Relaxed crystal structures

Mg8Pt4B (Fd-3m), relaxed in r2SCAN:
{"group": "Fd-3m", "origin": 2, "cell": {"a": 12.245}, "sites": [["Mg", "16c", 0, 0, 0], ["Mg", "48f", 0.4243, 0.125, 0.125], ["Pt", "32e", 0.2243, 0.2243, 0.2243], ["B", "8a", 0.125, 0.125, 0.125]]}

Mg4RhPt (P4/mmm), relaxed in r2SCAN:
{"group": "P4/mmm", "cell": {"a": 3.213, "c": 9.973}, "sites": [["Rh", "1a", 0, 0, 0], ["Pt", "1d", 0.5, 0.5, 0.5], ["Mg", "2h", 0.5, 0.5, 0.142], ["Mg", "2g", 0, 0, 0.352]]}

Mg4Rh2Pt (I4/mmm), relaxed in r2SCAN:
{"group": "I4/mmm", "cell": {"a": 3.137, "c": 22.432}, "sites": [["Pt", "2a", 0, 0, 0], ["Rh", "4e", 0, 0, 0.1401], ["Mg", "4e", 0, 0, 0.429], ["Mg", "4e", 0, 0, 0.2973]]}

Mg4Ir2Pt (I4/mmm), relaxed in LDA:
{"group": "I4/mmm", "cell": {"a": 3.114, "c": 21.681}, "sites": [["Pt", "2a", 0, 0, 0], ["Ir", "4e", 0, 0, 0.1425], ["Mg", "4e", 0, 0, 0.4279], ["Mg", "4e", 0, 0, 0.294]]}

Mg4Rh3PtAl (I4mm), relaxed in r2SCAN:
{"group": "I4mm", "cell": {"a": 3.064, "c": 29.132}, "sites": [["Mg", "2a", 0, 0, 0], ["Al", "2a", 0, 0, 0.1026], ["Mg", "2a", 0, 0, 0.2061], ["Mg", "2a", 0, 0, 0.3179], ["Mg", "2a", 0, 0, 0.422], ["Rh", "2a", 0, 0, 0.553], ["Rh", "2a", 0, 0, 0.6512], ["Pt", "2a", 0, 0, 0.7616], ["Rh", "2a", 0, 0, 0.8718]]}

Mg4Rh3PtGa (I4mm), relaxed in r2SCAN:
{"group": "I4mm", "cell": {"a": 3.076, "c": 29.023}, "sites": [["Mg", "2a", 0, 0, 0], ["Ga", "2a", 0, 0, 0.1029], ["Mg", "2a", 0, 0, 0.2066], ["Mg", "2a", 0, 0, 0.3184], ["Mg", "2a", 0, 0, 0.4222], ["Rh", "2a", 0, 0, 0.5531], ["Rh", "2a", 0, 0, 0.6515], ["Pt", "2a", 0, 0, 0.7621], ["Rh", "2a", 0, 0, 0.8723]]}

Mg6Rh4Pt2Al (I4/mmm), relaxed in r2SCAN:
{"group": "I4/mmm", "cell": {"a": 3.084, "c": 41.332}, "sites": [["Al", "2a", 0, 0, 0], ["Mg", "4e", 0, 0, 0.0725], ["Mg", "4e", 0, 0, 0.1504], ["Mg", "4e", 0, 0, 0.2231], ["Rh", "4e", 0, 0, 0.4658], ["Pt", "4e", 0, 0, 0.3889], ["Rh", "4e", 0, 0, 0.3119]]}

Mg2PtAg (Fm-3m), relaxed in LDA:
{"group": "Fm-3m", "cell": {"a": 6.321}, "sites": [["Mg", "8c", 0.25, 0.25, 0.25], ["Pt", "4a", 0, 0, 0], ["Ag", "4b", 0.5, 0.5, 0.5]]}

Mg2PtCd (Fm-3m), relaxed in r2SCAN:
{"group": "Fm-3m", "cell": {"a": 6.538}, "sites": [["Mg", "8c", 0.25, 0.25, 0.25], ["Pt", "4a", 0, 0, 0], ["Cd", "4b", 0.5, 0.5, 0.5]]}

Mg9Rh6Pt4Al2 (I4/mmm), relaxed in r2SCAN:
{"group": "I4/mmm", "cell": {"a": 3.074, "c": 66.3}, "sites": [["Mg", "2a", 0, 0, 0], ["Mg", "4e", 0, 0, 0.0484], ["Al", "4e", 0, 0, 0.0936], ["Mg", "4e", 0, 0, 0.1388], ["Mg", "4e", 0, 0, 0.1876], ["Mg", "4e", 0, 0, 0.233], ["Pt", "4e", 0, 0, 0.4758], ["Rh", "4e", 0, 0, 0.4279], ["Rh", "4e", 0, 0, 0.3852], ["Pt", "4e", 0, 0, 0.3371], ["Rh", "4e", 0, 0, 0.2889]]}

Mg4Rh3PtGa (Amm2), relaxed in r2SCAN:
{"group": "Amm2", "cell": {"a": 4.348, "b": 4.348, "c": 28.956}, "sites": [["Mg", "2a", 0, 0, 0], ["Mg", "2b", 0.5, 0, 0.5], ["Rh", "2b", 0.5, 0, 0.0508], ["Rh", "2a", 0, 0, 0.5508], ["Ga", "2a", 0, 0, 0.1026], ["Mg", "2b", 0.5, 0, 0.6026], ["Rh", "2b", 0.5, 0, 0.1541], ["Rh", "2a", 0, 0, 0.6541], ["Mg", "2a", 0, 0, 0.206], ["Ga", "2b", 0.5, 0, 0.7062], ["Rh", "2b", 0.5, 0, 0.2568], ["Rh", "2a", 0, 0, 0.7568], ["Mg", "2a", 0, 0, 0.3101], ["Mg", "2b", 0.5, 0, 0.8103], ["Pt", "2b", 0.5, 0, 0.3675], ["Pt", "2a", 0, 0, 0.8676], ["Mg", "2a", 0, 0, 0.4214], ["Mg", "2b", 0.5, 0, 0.9215]]}
